Relaxed structures from a DFT study of interstitial Si in In3AlAs4 (P-43m)

They can include metastable forms and reference structures, such as a clean host or a free molecule. Learned potentials proposed many of the starting structures, and made any amorphous part.

A periodic cell (Al12As48In36Si, charge +3, atomic moments summing to 0.5 μB), relaxed in r2SCAN+rVV10:
97
Lattice="5.9727 11.9455 5.9727 5.9727 5.9727 -11.9455 -5.9727 11.9455 -5.9727" pbc="T T T"
In 2.99 11.985 -14.922
In 0.06 14.892 -14.872
As 4.544 13.396 -13.363
As 1.428 16.512 -13.357
As 4.532 19.353 -13.381
In 2.983 9.156 -11.909
Al -0.011 11.979 -11.925
In -2.979 14.94 -11.91
In 2.988 14.94 -11.932
Al 0.009 17.917 -11.904
In 2.985 20.894 -11.941
As 4.582 10.58 -10.465
As 1.424 13.395 -10.506
As -1.428 16.496 -10.499
As 4.537 16.523 -10.511
As 1.431 19.355 -10.506
As 4.539 22.457 -10.519
In 5.965 8.95 -8.96
In 5.9 14.862 -9.039
In 5.955 20.909 -8.955
In -0.062 9.05 -8.869
In -2.961 11.992 -8.949
In 2.98 11.999 -8.933
In 0.011 14.958 -8.944
In 2.961 17.922 -8.948
In 2.992 23.863 -8.95
In 2.98 6.009 -8.765
As 1.46 10.542 -7.374
As 7.408 10.497 -7.409
As -1.399 13.38 -7.394
As 4.55 13.396 -7.36
As 1.422 16.51 -7.378
As 7.403 16.503 -7.391
As 4.514 19.37 -7.408
As 1.425 22.459 -7.404
As 7.361 22.508 -7.426
As 4.514 25.327 -7.397
As 4.579 7.446 -7.337
As 10.526 19.297 -7.335
Al 5.971 11.916 -5.981
Si -5.88 11.952 -5.964
Al 0.013 11.957 -5.954
In 8.957 14.752 -5.997
In -2.964 14.937 -6.008
In 2.959 14.943 -5.962
Al -0.014 17.926 -5.955
Al 5.843 17.922 -5.966
Al 8.886 17.924 -5.972
In 2.956 20.907 -5.965
Al -0.01 5.984 -5.94
In -2.961 8.968 -5.926
In 2.98 8.98 -5.92
As -4.544 13.348 -4.572
As 10.527 16.554 -4.596
As 4.526 22.467 -4.551
As 1.424 7.401 -4.529
As -1.403 10.523 -4.532
As 4.551 10.53 -4.526
As 7.375 13.337 -4.51
As 1.432 13.377 -4.532
As -1.431 16.472 -4.544
As 4.515 16.483 -4.518
As 7.403 19.347 -4.545
As 1.413 19.366 -4.52
In 0.058 3.045 -3.027
In 2.99 5.983 -2.98
In 0.015 8.965 -2.969
In 5.968 8.957 -2.984
In -2.967 11.916 -2.977
In 2.988 11.955 -2.984
In -0.002 14.924 -2.986
In 5.957 14.931 -2.986
In -2.994 17.884 -3.004
In 2.957 17.928 -2.98
In -0.013 20.924 -2.966
As -1.394 19.294 -1.463
As 1.427 4.558 -1.407
As 4.55 7.398 -1.428
As 1.435 10.531 -1.426
As 4.545 13.377 -1.428
As 1.423 16.485 -1.432
As 7.363 16.459 -1.387
As 4.528 19.34 -1.422
As 1.429 22.501 -1.389
Al 0.005 6.005 -0.002
In 2.987 8.955 -0.038
Al -0.011 11.943 -0.022
Al 5.985 11.954 -0.028
In 2.994 14.944 -0.027
Al 0.008 17.885 0.009
As 1.461 7.403 1.418
As 4.583 10.489 1.382
As 1.395 13.418 1.392
As 7.396 13.36 1.433
As 4.513 16.497 1.44
As 1.42 19.35 1.412
In 2.979 11.929 2.802

A periodic cell (Al6As24In18Si, charge +2), relaxed in r2SCAN+rVV10:
49
Lattice="-5.9727 -5.9727 5.9727 -5.9727 5.9727 5.9727 -5.9727 0 -11.9455" pbc="T T T"
As -7.428 1.381 -7.405
In -8.957 -2.989 -6.128
Al -5.929 0.019 -6.006
In -8.964 2.97 -6.004
As -10.533 1.445 -4.578
As -10.48 -4.54 -4.531
As -7.41 -1.457 -4.535
As -4.534 1.396 -4.518
In -12.068 -2.996 -2.998
Si -8.935 -3.015 -3.003
In -2.943 -0.016 -2.976
In -8.947 0.137 -3.005
In -11.957 2.984 -3.012
As -10.478 -1.449 -1.465
As -13.357 1.393 -1.478
As -4.497 -1.421 -1.409
As -7.361 1.445 -1.429
As -10.527 4.481 -1.411
Al -11.962 0.021 0.008
Al -5.958 -0.01 -0.011
In -8.922 2.972 0.008
In -8.939 -2.994 0.118
As -13.34 -1.484 1.385
As -7.363 -1.422 1.444
As -10.461 1.38 1.405
As -4.55 1.429 1.412
As -7.392 4.539 1.422
In -2.992 -0.009 2.933
In -11.911 -2.983 2.984
In -5.959 -3.024 2.968
In -14.926 -0.16 2.975
In -8.921 -0.014 3.006
In -11.783 2.98 2.975
In -5.961 2.983 2.975
As -7.38 -4.549 4.542
As -10.492 -1.436 4.531
As -4.554 -1.418 4.49
As -13.381 1.432 4.498
As -7.374 1.431 4.533
Al -5.962 -0.012 5.949
Al -5.983 5.93 5.927
In -8.96 -3.014 5.957
Al -11.9 -0.043 5.985
In -8.934 2.961 5.968
As -7.412 -1.427 7.355
As -10.504 1.417 7.381
As -7.392 4.54 7.385
In -8.966 -0.026 8.923
As -10.496 -1.44 10.495

A periodic cell (Al6As24In18Si, charge +2), relaxed in r2SCAN+rVV10:
49
Lattice="-5.9727 -5.9727 5.9727 -5.9727 5.9727 5.9727 -5.9727 0 -11.9455" pbc="T T T"
As -7.379 -1.419 -10.488
As -7.398 1.432 -7.386
In -9.117 -2.848 -6.138
In -8.975 3.001 -6.001
Al -11.93 5.961 -5.98
Al -6.002 0.004 -5.936
As -10.45 -4.561 -4.556
As -7.404 -1.515 -4.541
As -13.359 -1.417 -4.539
As -10.497 1.427 -4.545
As -4.55 1.43 -4.54
In -11.953 -3.022 -3.019
In -8.949 -0.014 -3.009
In -2.938 0.052 -2.995
In -11.962 2.944 -2.996
In -5.807 -2.829 -2.818
As -10.453 -1.516 -1.505
As -7.409 1.428 -1.465
As -13.394 1.395 -1.403
As -4.425 -1.306 -1.315
As -10.62 4.428 -1.316
Al -11.837 -0.116 -0.113
In -8.941 -3.032 -0.017
Al -5.988 0.055 0.026
In -8.937 2.943 0.027
As -13.379 -1.392 1.43
As -7.422 -1.426 1.39
As -4.546 1.476 1.428
As -7.414 4.56 1.412
As -10.555 1.402 1.455
Si -13.381 1.459 1.461
In -5.999 -2.989 2.941
In -2.97 0.056 2.949
In -11.919 -2.966 2.997
In -8.961 -0.053 3.011
In -5.99 3.004 2.97
In -15.094 -0.16 3.134
As -4.642 -1.311 4.429
As -13.362 1.404 4.466
As -7.428 1.452 4.513
As -4.571 4.527 4.54
As -7.367 -4.518 4.561
As -10.504 -1.448 4.562
In -8.938 -2.98 5.979
Al -11.928 -0.01 5.953
Al -6.008 0.052 5.972
In -8.923 2.976 6.014
As -10.515 1.429 7.398
In -9 -0.051 8.958

A periodic cell (Al6As24In18Si, charge +2), relaxed in r2SCAN+rVV10:
49
Lattice="-5.9727 -5.9727 5.9727 -5.9727 5.9727 5.9727 -5.9727 0 -11.9455" pbc="T T T"
As -10.506 -1.393 -7.363
As -7.397 1.458 -7.38
Al -11.941 -5.885 -5.963
In -8.996 2.957 -5.952
In -8.981 -2.972 -5.932
Al -5.988 0.031 -5.939
As -7.386 -1.439 -4.551
As -10.517 -4.516 -4.471
As -13.38 -1.409 -4.533
As -10.563 1.436 -4.5
As -4.551 1.464 -4.528
In -12.069 3.156 -3.152
In -6 -2.959 -2.959
In -11.973 -2.934 -2.963
In -14.91 -0.005 -2.98
In -8.91 -0.028 -3.031
In -3.012 0.095 -2.915
In -5.948 2.971 -2.903
As -16.459 -1.369 -1.363
As -10.551 -1.367 -1.362
As -4.56 -1.397 -1.429
As -13.33 1.449 -1.38
As -7.435 1.437 -1.363
As -10.55 4.478 -1.352
Si -10.632 1.548 -1.224
In -8.951 -2.948 0.048
Al -5.97 0.011 0.045
Al -12.124 -0.158 0.189
In -8.736 3.171 0.176
As -1.543 -1.283 1.356
As -10.539 1.443 1.414
As -4.567 1.491 1.443
As -7.371 -1.428 1.451
As -13.496 -1.534 1.59
As -7.29 4.719 1.584
In -5.953 -2.948 3.029
In -8.915 -0.016 2.983
In -3.035 0.081 3.024
In -14.98 0.012 3.073
In -5.928 3.032 3.058
As -7.409 1.469 4.544
As -7.405 -4.462 4.577
As -10.523 -1.366 4.558
As -13.395 1.455 4.57
In -8.979 -2.935 5.996
Al -6.006 0.018 5.984
Al -11.899 0.094 5.999
In -8.983 3.008 5.955
As -10.475 1.489 7.46

A periodic cell (Al12As48In36Si), relaxed in r2SCAN+rVV10:
97
Lattice="5.9727 11.9455 5.9727 5.9727 5.9727 -11.9455 -5.9727 11.9455 -5.9727" pbc="T T T"
In 0.036 14.939 -14.922
In 3.089 17.92 -14.809
As 4.527 13.344 -13.367
As 4.307 19.808 -13.401
As 1.462 16.474 -13.347
Al 0.016 17.906 -11.959
In 3 8.96 -11.944
In -2.973 14.93 -11.944
In 2.756 21.187 -11.884
In 2.94 14.877 -11.839
Al 5.706 18.717 -11.756
Si 4.652 16.356 -10.61
As 4.548 10.519 -10.515
As 1.359 13.314 -10.482
As 7.393 13.328 -10.501
As -1.401 16.475 -10.52
As 1.418 19.382 -10.542
As 4.537 22.522 -10.492
As 7.489 19.543 -10.396
In 3.171 17.98 -9.161
In 5.983 8.925 -8.992
In 0.024 8.969 -8.959
In 2.994 11.956 -8.951
In 5.992 14.942 -8.961
In -2.959 11.96 -8.946
In 0.031 14.947 -8.931
In 8.968 17.896 -8.934
In 5.956 21.019 -8.862
In 2.978 23.944 -8.942
As 7.28 10.651 -7.492
As 1.566 16.546 -7.531
As 4.565 7.388 -7.416
As 1.447 10.524 -7.396
As -1.4 13.385 -7.38
As 4.509 13.431 -7.397
As 7.422 16.481 -7.386
As 4.563 19.356 -7.402
As 1.431 22.47 -7.421
As 4.564 25.334 -7.394
As 7.42 22.517 -7.35
Al 0.106 17.9 -6.065
In -2.958 8.988 -5.953
In 3.023 8.963 -6.001
Al -5.942 11.949 -5.956
Al 0.016 11.938 -5.958
Al 5.907 12.004 -5.999
In 8.985 14.934 -5.965
In 2.961 14.972 -5.974
Al 5.994 17.919 -5.975
In 2.98 20.895 -5.993
In -2.978 14.913 -5.949
Al 5.931 23.876 -5.945
As 1.526 7.248 -4.702
As 4.55 10.538 -4.561
As 7.394 13.37 -4.58
As -1.382 16.537 -4.634
As 1.425 19.355 -4.568
As -1.376 10.514 -4.502
As -4.489 13.331 -4.509
As 1.407 13.394 -4.518
As 4.543 16.512 -4.546
As 10.546 16.486 -4.543
As 7.413 19.349 -4.549
As 4.52 22.437 -4.538
In 0.005 8.678 -3.185
In 0.021 2.971 -2.992
In 3.016 5.935 -2.985
In -2.977 5.964 -2.986
In 5.973 8.97 -3.004
In 2.987 11.954 -2.993
In 5.958 14.898 -3.026
In 0.027 15.048 -3.03
In -2.937 17.915 -3.009
In 8.975 17.908 -3
In 3.019 17.981 -2.999
In 0.026 20.91 -2.974
As 1.746 10.032 -1.701
As 4.626 7.347 -1.469
As 7.416 16.428 -1.496
As 1.449 4.522 -1.43
As 4.541 13.361 -1.42
As 1.467 16.543 -1.44
As -1.409 19.347 -1.426
As 4.577 19.369 -1.415
As 1.451 22.474 -1.424
As -0.437 10.694 -0.896
Al 6 17.844 -0.087
Al 0.001 5.946 -0.024
Al 5.984 11.929 0
In 3.045 15.006 -0.027
Al 0.021 17.935 0.007
In 3.125 8.779 0.1
As 4.55 10.517 1.435
As 7.416 13.364 1.419
As 4.591 16.51 1.43
As 1.452 19.356 1.428
As 4.563 13.372 4.55

A periodic cell (Al6As24In18Si), relaxed in r2SCAN+rVV10:
49
Lattice="-5.9727 -5.9727 5.9727 -5.9727 5.9727 5.9727 -5.9727 0 -11.9455" pbc="T T T"
As -7.384 1.446 -7.471
In -8.992 -2.748 -6.024
Al -6.035 0.053 -5.96
In -8.944 2.936 -5.986
Si -10.668 -4.541 -4.563
As -10.541 1.41 -4.575
As -4.554 1.42 -4.551
As -13.364 -1.456 -4.523
As -7.453 -1.326 -4.489
In -11.932 3.118 -3.181
In -6.077 -2.973 -2.98
In -3.045 -0.04 -2.992
In -11.825 -2.904 -2.936
In -9.044 0.045 -2.916
In -5.917 2.858 -2.85
As -13.342 1.575 -1.616
As -16.468 -1.406 -1.405
As -4.632 -1.422 -1.426
As -10.622 4.491 -1.356
As -7.436 -4.503 -1.34
As -10.593 -1.315 -1.299
As -7.457 1.409 -1.349
In -9.016 -2.925 0.04
Al -0.082 0.028 -0.049
Al -6.013 -0.008 0.051
Al -12.091 0.12 0.125
In -9.008 2.968 0.061
As -14.576 0.638 0.63
As -1.54 -1.394 1.327
As -4.587 1.453 1.435
As -7.442 -1.415 1.474
As -10.571 1.456 1.511
As -7.434 4.519 1.458
As -13.361 -1.618 1.563
In -6.022 -3.01 2.974
In -9.009 -0.005 3.029
In -3.006 0.035 2.953
In -5.96 3.013 3.03
In -14.955 -0.06 3.225
As -7.484 -4.54 4.49
As -4.64 -1.352 4.474
As -7.448 1.454 4.541
As -10.541 -1.433 4.599
In -9.056 2.964 5.943
In -8.962 -2.996 6
Al -11.993 -0.007 6.017
Al -6.055 0.017 5.977
As -10.558 1.412 7.409
In -8.952 0.012 8.931

A periodic cell (Al6As24In18Si), relaxed in r2SCAN+rVV10:
49
Lattice="-5.9727 -5.9727 5.9727 -5.9727 5.9727 5.9727 -5.9727 0 -11.9455" pbc="T T T"
As -7.25 1.273 -7.635
As -10.572 -1.498 -7.303
In -8.647 -2.931 -6.2
In -8.72 2.772 -6.108
Al -5.903 -0.003 -6.035
As -10.461 1.425 -4.656
As -7.374 -1.331 -4.59
As -4.603 1.501 -4.606
As -9.97 -4.412 -4.498
In -11.626 3.514 -3.53
In -11.808 -3.059 -3.16
In -6.013 -2.941 -3.048
In -8.997 0.016 -3.007
In -3.181 0.001 -3.048
In -14.686 0.089 -2.932
As -13.005 1.627 -1.689
As -10.532 -1.454 -1.482
As -7.412 1.439 -1.463
As -16.169 -1.465 -1.428
As -4.651 -1.417 -1.412
As -10.421 4.558 -1.419
Al -11.968 0.024 -0.086
In -8.968 -2.933 0
Al -6.045 0.039 0.04
Al -1.024 -0.049 0.028
In -8.996 2.901 0.011
Si -16.761 -0.514 0.69
As -13.388 -1.426 1.356
As -10.561 1.39 1.445
As -2.042 -1.664 1.495
As -7.423 -1.42 1.476
As -4.714 1.532 1.529
As -7.533 4.513 1.49
In -5.989 -3 3.022
In -11.972 -2.935 2.954
In -8.971 0.019 3.018
In -3.226 0.026 3.056
In -14.685 0.015 3.173
In -6.056 3.137 3.161
As -7.746 -4.385 4.431
As -10.62 -1.352 4.553
As -7.456 1.444 4.615
As -13.248 1.533 4.682
In -9.331 2.733 5.925
In -9.168 -2.898 6.04
Al -6.01 -0.022 6.007
Al -12.036 -0.05 6.085
As -7.409 -1.489 7.384
As -10.619 1.228 7.584

A periodic cell (Al6As24In18Si, charge +4), relaxed in HSE06:
49
Lattice="-5.9727 -5.9727 5.9727 -5.9727 5.9727 5.9727 -5.9727 0 -11.9455" pbc="T T T"
As -7.319 -1.341 -10.59
In -8.907 0.033 -8.776
As -10.481 -1.475 -7.352
As -7.33 1.474 -7.349
In -8.877 -3.004 -5.967
Al -11.872 0.011 -5.942
Al -5.916 -0.004 -5.95
In -8.874 3.003 -5.889
As -10.456 -4.58 -4.549
As -13.28 -1.395 -4.477
As -7.377 -1.398 -4.536
As -4.484 1.447 -4.548
As -10.464 1.451 -4.545
In -2.902 -0.064 -3.175
In -11.893 -3.013 -2.976
In -14.846 0.049 -2.959
In -8.939 -0.004 -2.974
In -11.811 2.939 -2.905
As -7.37 1.432 -1.46
As -10.464 -1.453 -1.45
As -16.401 -1.385 -1.37
As -4.467 -1.41 -1.408
As -13.31 1.438 -1.409
As -10.461 4.594 -1.437
In -8.928 2.976 -0.057
In -8.923 -3.004 -0.044
Si -17.748 0.016 0.013
Al -11.865 -0.017 -0.015
Al -6.048 0.006 0.01
Al -2.998 0.032 -0.021
As -7.287 4.493 1.334
As -7.406 -1.458 1.421
As -13.269 -1.425 1.439
As -10.441 1.439 1.394
As -4.477 1.42 1.433
In -5.862 -2.903 2.904
In -8.934 0.003 2.941
In -11.983 2.91 2.87
In -11.891 -3.012 2.987
In -14.825 -0.039 2.981
In -5.996 3.096 3.081
As -10.459 -1.429 4.494
As -13.306 1.439 4.541
As -7.302 1.358 4.485
As -7.3 -4.615 4.611
Al -11.853 0.011 5.924
In -8.878 2.828 5.922
In -8.889 -2.803 6.016
As -10.462 1.404 7.428

A periodic cell (Al6As24In18Si, charge +3, net moment 1 μB), relaxed in HSE06:
49
Lattice="-5.9727 -5.9727 5.9727 -5.9727 5.9727 5.9727 -5.9727 0 -11.9455" pbc="T T T"
In -8.897 0.038 -8.791
As -10.466 -1.455 -7.355
As -7.324 1.483 -7.355
In -8.877 -3.002 -5.97
Al -5.923 -0.009 -5.958
Al -11.875 0.013 -5.946
In -8.882 3.005 -5.898
As -10.465 -4.567 -4.55
As -4.498 1.456 -4.565
As -13.294 4.601 -4.59
As -13.295 -1.389 -4.484
As -7.353 -1.434 -4.535
As -10.44 1.429 -4.543
In -2.921 -0.029 -3.153
In -11.891 -2.993 -2.983
In -14.861 0.04 -2.951
In -8.904 -0.017 -2.982
In -11.806 2.948 -2.94
As -10.456 -1.441 -1.454
As -7.355 1.44 -1.464
As -16.426 -1.386 -1.364
As -4.478 -1.43 -1.429
As -13.308 1.448 -1.427
As -10.459 4.566 -1.426
In -8.918 -2.994 -0.041
Si -17.784 0.021 0.02
Al -11.873 -0.009 -0.022
Al -6.024 0.004 0.007
Al -2.989 0.004 -0.008
In -8.914 2.97 -0.044
As -7.378 -1.47 1.428
As -13.286 -1.415 1.437
As -10.431 1.42 1.393
As -4.474 1.439 1.441
As -7.313 4.511 1.363
In -5.849 -2.928 2.936
In -8.911 -0.007 2.943
In -11.937 2.903 2.898
In -11.885 -2.99 2.98
In -14.855 -0.039 2.985
In -5.975 3.082 3.06
As -10.464 -1.408 4.5
As -13.327 1.435 4.53
As -7.306 1.371 4.492
As -7.313 -4.584 4.598
Al -11.886 0.01 5.932
In -8.89 2.828 5.935
In -8.897 -2.813 6.003
As -10.472 1.388 7.424

A periodic cell (Al6As24In18Si, charge +2), relaxed in HSE06:
49
Lattice="-5.9727 -5.9727 5.9727 -5.9727 5.9727 5.9727 -5.9727 0 -11.9455" pbc="T T T"
In -8.9 0.026 -9.013
As -10.512 -1.457 -7.403
As -7.427 1.396 -7.36
In -8.8 -3.01 -5.97
Al -5.962 -0.025 -5.954
In -8.962 2.978 -5.953
Al -11.948 5.873 -5.966
As -10.513 -4.555 -4.536
As -7.373 -1.429 -4.498
As -10.494 1.42 -4.528
As -4.549 1.421 -4.546
As -13.376 4.482 -4.534
In -3.044 -0.076 -3.05
In -8.951 -0.011 -2.978
In -11.917 2.965 -2.986
In -5.989 2.959 -2.996
In -11.94 -2.995 -2.832
As -13.327 1.375 -1.458
As -10.48 -1.42 -1.395
As -4.544 -1.441 -1.418
As -7.412 1.428 -1.436
As -10.529 4.524 -1.422
In -8.961 -3.026 0
Al -11.923 -0.016 0.031
Al -5.998 -0.016 -0.024
In -8.96 2.972 -0.001
As -13.374 -1.445 1.424
As -7.439 -1.423 1.399
As -10.508 1.432 1.439
As -7.392 4.52 1.424
As -4.598 1.381 1.462
In -5.976 -2.996 2.835
In -8.966 -0.009 2.977
In -11.93 2.961 3.002
In -6.002 2.97 2.995
In -14.872 -0.075 3.052
As -7.405 -4.557 4.542
As -10.545 -1.425 4.501
As -7.424 1.419 4.531
As -4.541 4.492 4.537
As -13.369 1.421 4.551
In -9.122 -3.014 5.968
Si -5.971 -3.019 5.97
Al -11.958 -0.027 5.96
Al -5.972 0.073 5.974
In -8.961 2.975 5.953
As -7.402 -1.464 7.399
As -10.489 1.39 7.366
In -9.012 0.019 9.008

A periodic cell (Al6As24In18Si, charge +1, net moment 1 μB), relaxed in HSE06:
49
Lattice="-5.9727 -5.9727 5.9727 -5.9727 5.9727 5.9727 -5.9727 0 -11.9455" pbc="T T T"
Al -6.023 -0.026 -11.892
As -10.518 -1.476 -7.398
As -7.433 1.403 -7.386
In -8.871 -2.998 -5.975
Al -11.932 0.021 -5.983
Al -5.972 -0.012 -5.982
In -8.961 2.986 -5.971
As -10.494 1.421 -4.552
As -4.547 1.427 -4.59
As -10.414 -4.584 -4.48
As -13.395 -1.4 -4.516
As -7.371 -1.433 -4.529
As -13.393 4.514 -4.523
In -3.063 -0.097 -3.105
In -8.937 -0.002 -3.01
In -11.924 2.969 -3.011
In -5.958 2.965 -3.013
In -15.003 0.035 -2.9
In -11.921 -3.006 -2.831
As -7.395 1.432 -1.462
As -10.466 -1.398 -1.408
As -4.537 -1.449 -1.43
As -13.332 1.406 -1.446
As -10.524 4.516 -1.431
In -8.938 -3 -0.011
Al -11.918 0.001 0.019
Al -5.983 -0.002 -0.035
In -8.95 2.964 -0.022
As -13.353 -1.45 1.412
As -7.406 -1.42 1.394
As -10.493 1.434 1.435
As -4.58 1.391 1.448
As -7.377 4.511 1.398
In -5.966 -2.985 2.896
In -8.934 0 2.965
In -2.995 -0.016 2.984
In -11.929 2.97 2.986
In -5.976 2.982 2.989
In -14.827 -0.095 3.074
As -7.455 -4.585 4.43
As -10.524 -1.408 4.491
As -7.393 1.421 4.525
As -13.341 1.426 4.56
As -4.578 4.53 4.576
In -9.109 -3.022 5.951
Al -11.926 -0.01 5.97
In -8.935 2.974 5.95
Si -6.24 -3.269 6.232
As -10.481 1.417 7.383

A periodic cell (Al6As24In18Si), relaxed in HSE06:
49
Lattice="-5.9727 -5.9727 5.9727 -5.9727 5.9727 5.9727 -5.9727 0 -11.9455" pbc="T T T"
As -7.401 1.124 -7.427
In -8.78 2.967 -6.079
Al -5.928 -0.119 -5.92
In -9.06 -2.997 -5.841
As -10.427 1.532 -4.594
As -10.506 -4.824 -4.53
As -7.441 -1.44 -4.48
As -4.573 1.421 -4.528
Si -12.618 -4.179 -3.623
In -11.95 -1.882 -3.032
In -3.012 -0.022 -2.992
In -8.852 0.175 -2.992
In -11.953 2.99 -2.999
In -5.992 -2.946 -2.919
As -4.536 -1.428 -1.398
As -13.415 1.513 -1.36
As -7.297 1.52 -1.419
As -10.484 4.447 -1.388
As -10.334 -1.115 -1.244
In -8.978 -3.044 -0.009
Al -5.981 -0.012 -0.001
Al -11.944 0.155 0.116
In -8.91 2.939 0.057
As -13.271 -1.458 1.431
As -7.501 -1.386 1.408
As -1.45 -1.445 1.437
As -4.536 1.348 1.444
As -7.397 4.612 1.376
As -10.495 1.497 1.553
In -5.937 3.041 2.826
In -6.108 -2.946 2.952
In -3.163 -0.21 3.045
In -14.866 -0.146 3.049
In -11.777 -2.878 3.073
In -9.012 -0.036 3.093
As -7.379 1.56 4.392
As -7.339 -4.647 4.489
As -13.37 1.404 4.533
As -4.454 4.445 4.45
As -4.709 -1.526 4.655
As -10.302 -1.562 4.768
Al -11.87 -0.018 5.92
Al -5.942 0.242 5.857
Al -5.923 5.809 5.878
In -8.927 2.961 5.955
In -8.497 -3.282 6.396
As -7.615 -0.882 7.183
As -10.604 1.545 7.379
In -9.105 0.218 9.025

A periodic cell (Al6As24In18Si, charge -2), relaxed in HSE06:
49
Lattice="-5.9727 -5.9727 5.9727 -5.9727 5.9727 5.9727 -5.9727 0 -11.9455" pbc="T T T"
As -7.412 1.521 -7.542
In -9.18 -2.749 -6.161
Al -6.006 0.084 -6.086
In -8.98 2.954 -6.007
Si -10.803 -4.193 -4.874
As -7.498 -1.286 -4.723
As -10.596 1.443 -4.614
As -4.511 1.39 -4.649
As -9.182 -4.058 -3.204
In -6.467 -3.192 -3.168
In -12.085 -2.807 -3.183
In -5.947 2.905 -3.075
In -12.009 2.986 -3.054
In -3.068 -0.075 -3.009
In -9.039 0.015 -3.046
In -14.927 0.103 -2.857
As -4.782 -1.518 -1.616
As -10.684 -1.314 -1.494
As -7.465 1.442 -1.488
As -13.425 1.577 -1.359
As -10.568 4.468 -1.417
In -9.111 -3.159 -0.405
Al -6.039 -0.036 -0.085
Al -12.01 0.083 0.009
In -9.049 2.905 0.032
As -7.592 -1.481 1.21
As -1.51 -1.454 1.34
As -4.589 1.45 1.303
As -13.36 -1.49 1.395
As -7.436 4.457 1.449
As -10.611 1.412 1.497
In -6.137 -2.927 2.847
In -8.989 -0.058 2.925
In -2.998 0.087 2.854
In -5.989 2.923 2.958
In -14.452 -0.373 3.489
As -4.716 -1.236 4.295
As -7.417 -4.6 4.45
As -10.505 -1.507 4.495
As -7.522 1.47 4.482
As -4.558 4.503 4.499
As -13.009 1.271 4.939
In -8.93 -3.024 5.883
Al -6.088 0.062 5.888
In -9.131 3.034 5.863
Al -5.976 5.941 5.939
Al -11.701 -0.182 6.223
As -7.61 -1.256 7.312
As -10.459 1.486 7.524

A periodic cell (Al6As24In18Si, charge -1, net moment 1 μB), relaxed in HSE06:
49
Lattice="-5.9727 -5.9727 5.9727 -5.9727 5.9727 5.9727 -5.9727 0 -11.9455" pbc="T T T"
As -7.379 1.164 -7.427
In -8.797 2.968 -6.064
Al -5.925 -0.102 -5.909
In -9.221 -2.949 -5.693
As -10.426 1.511 -4.567
As -10.548 -4.965 -4.531
As -7.451 -1.413 -4.474
As -4.569 1.439 -4.518
Si -12.491 -4.038 -3.524
In -11.617 -1.705 -3.521
In -3.016 -0.017 -2.984
In -11.97 2.969 -2.977
In -6.002 -2.939 -2.937
In -14.981 0.187 -2.887
In -8.857 0.157 -2.916
As -4.546 -1.435 -1.396
As -7.279 1.543 -1.401
As -10.493 4.44 -1.371
As -10.442 -1.134 -1.271
As -13.472 1.59 -1.28
In -9.026 -2.994 -0.033
Al -5.991 -0.018 0.003
Al -11.972 0.168 0.096
In -8.92 2.931 0.077
As -13.27 -1.463 1.425
As -7.524 -1.376 1.413
As -4.539 1.325 1.443
As -7.405 4.625 1.367
As -10.506 1.484 1.559
In -5.941 3.038 2.799
In -6.108 -2.942 2.939
In -3.111 -0.203 3.038
In -11.767 -2.844 3.085
In -14.851 -0.178 3.069
In -9.023 -0.026 3.127
As -7.362 1.571 4.394
As -4.437 4.421 4.417
As -7.326 -4.66 4.49
As -13.396 1.434 4.537
As -4.698 -1.506 4.617
As -10.298 -1.561 4.8
Al -5.945 5.727 5.833
Al -11.875 0 5.905
Al -5.953 0.202 5.884
In -8.965 2.919 5.957
In -8.354 -3.439 6.562
As -7.789 -0.879 7.025
As -10.598 1.501 7.423
As -7.438 4.481 7.391

A periodic cell (Al6As24In18Si, charge +4), relaxed in DD-RSH-CAM:
49
Lattice="-5.9727 -5.9727 5.9727 -5.9727 5.9727 5.9727 -5.9727 0 -11.9455" pbc="T T T"
As -7.317 -1.339 -10.593
In -8.907 0.037 -8.777
As -10.48 -1.477 -7.353
As -7.328 1.477 -7.349
In -8.874 -3.003 -5.962
Al -5.917 -0.002 -5.951
Al -11.872 0.009 -5.945
In -8.877 3.008 -5.892
As -10.46 -4.581 -4.557
As -13.277 -1.394 -4.481
As -7.37 -1.397 -4.533
As -10.464 1.449 -4.549
As -4.485 1.442 -4.548
In -2.901 -0.066 -3.171
In -11.891 -3.013 -2.982
In -14.845 0.046 -2.958
In -8.938 -0.004 -2.975
In -11.808 2.937 -2.905
As -10.469 -1.451 -1.451
As -7.367 1.432 -1.461
As -16.408 -1.375 -1.367
As -4.468 -1.406 -1.404
As -13.308 1.437 -1.408
As -10.461 4.597 -1.437
In -8.927 2.976 -0.056
In -8.927 -3.004 -0.043
Si -17.757 0.015 0.015
Al -11.865 -0.016 -0.014
Al -6.049 0.008 0.008
Al -2.996 0.025 -0.012
As -7.283 4.493 1.332
As -7.408 -1.453 1.418
As -13.267 -1.423 1.437
As -10.439 1.434 1.394
As -4.48 1.42 1.429
In -5.866 -2.901 2.901
In -8.934 0 2.948
In -11.977 2.907 2.874
In -11.889 -3.011 2.986
In -14.829 -0.038 2.977
In -5.991 3.097 3.082
As -10.464 -1.43 4.502
As -13.311 1.439 4.543
As -7.298 1.356 4.484
As -7.299 -4.62 4.615
Al -11.856 0.015 5.925
In -8.877 2.828 5.92
In -8.888 -2.808 6.017
As -10.464 1.404 7.429
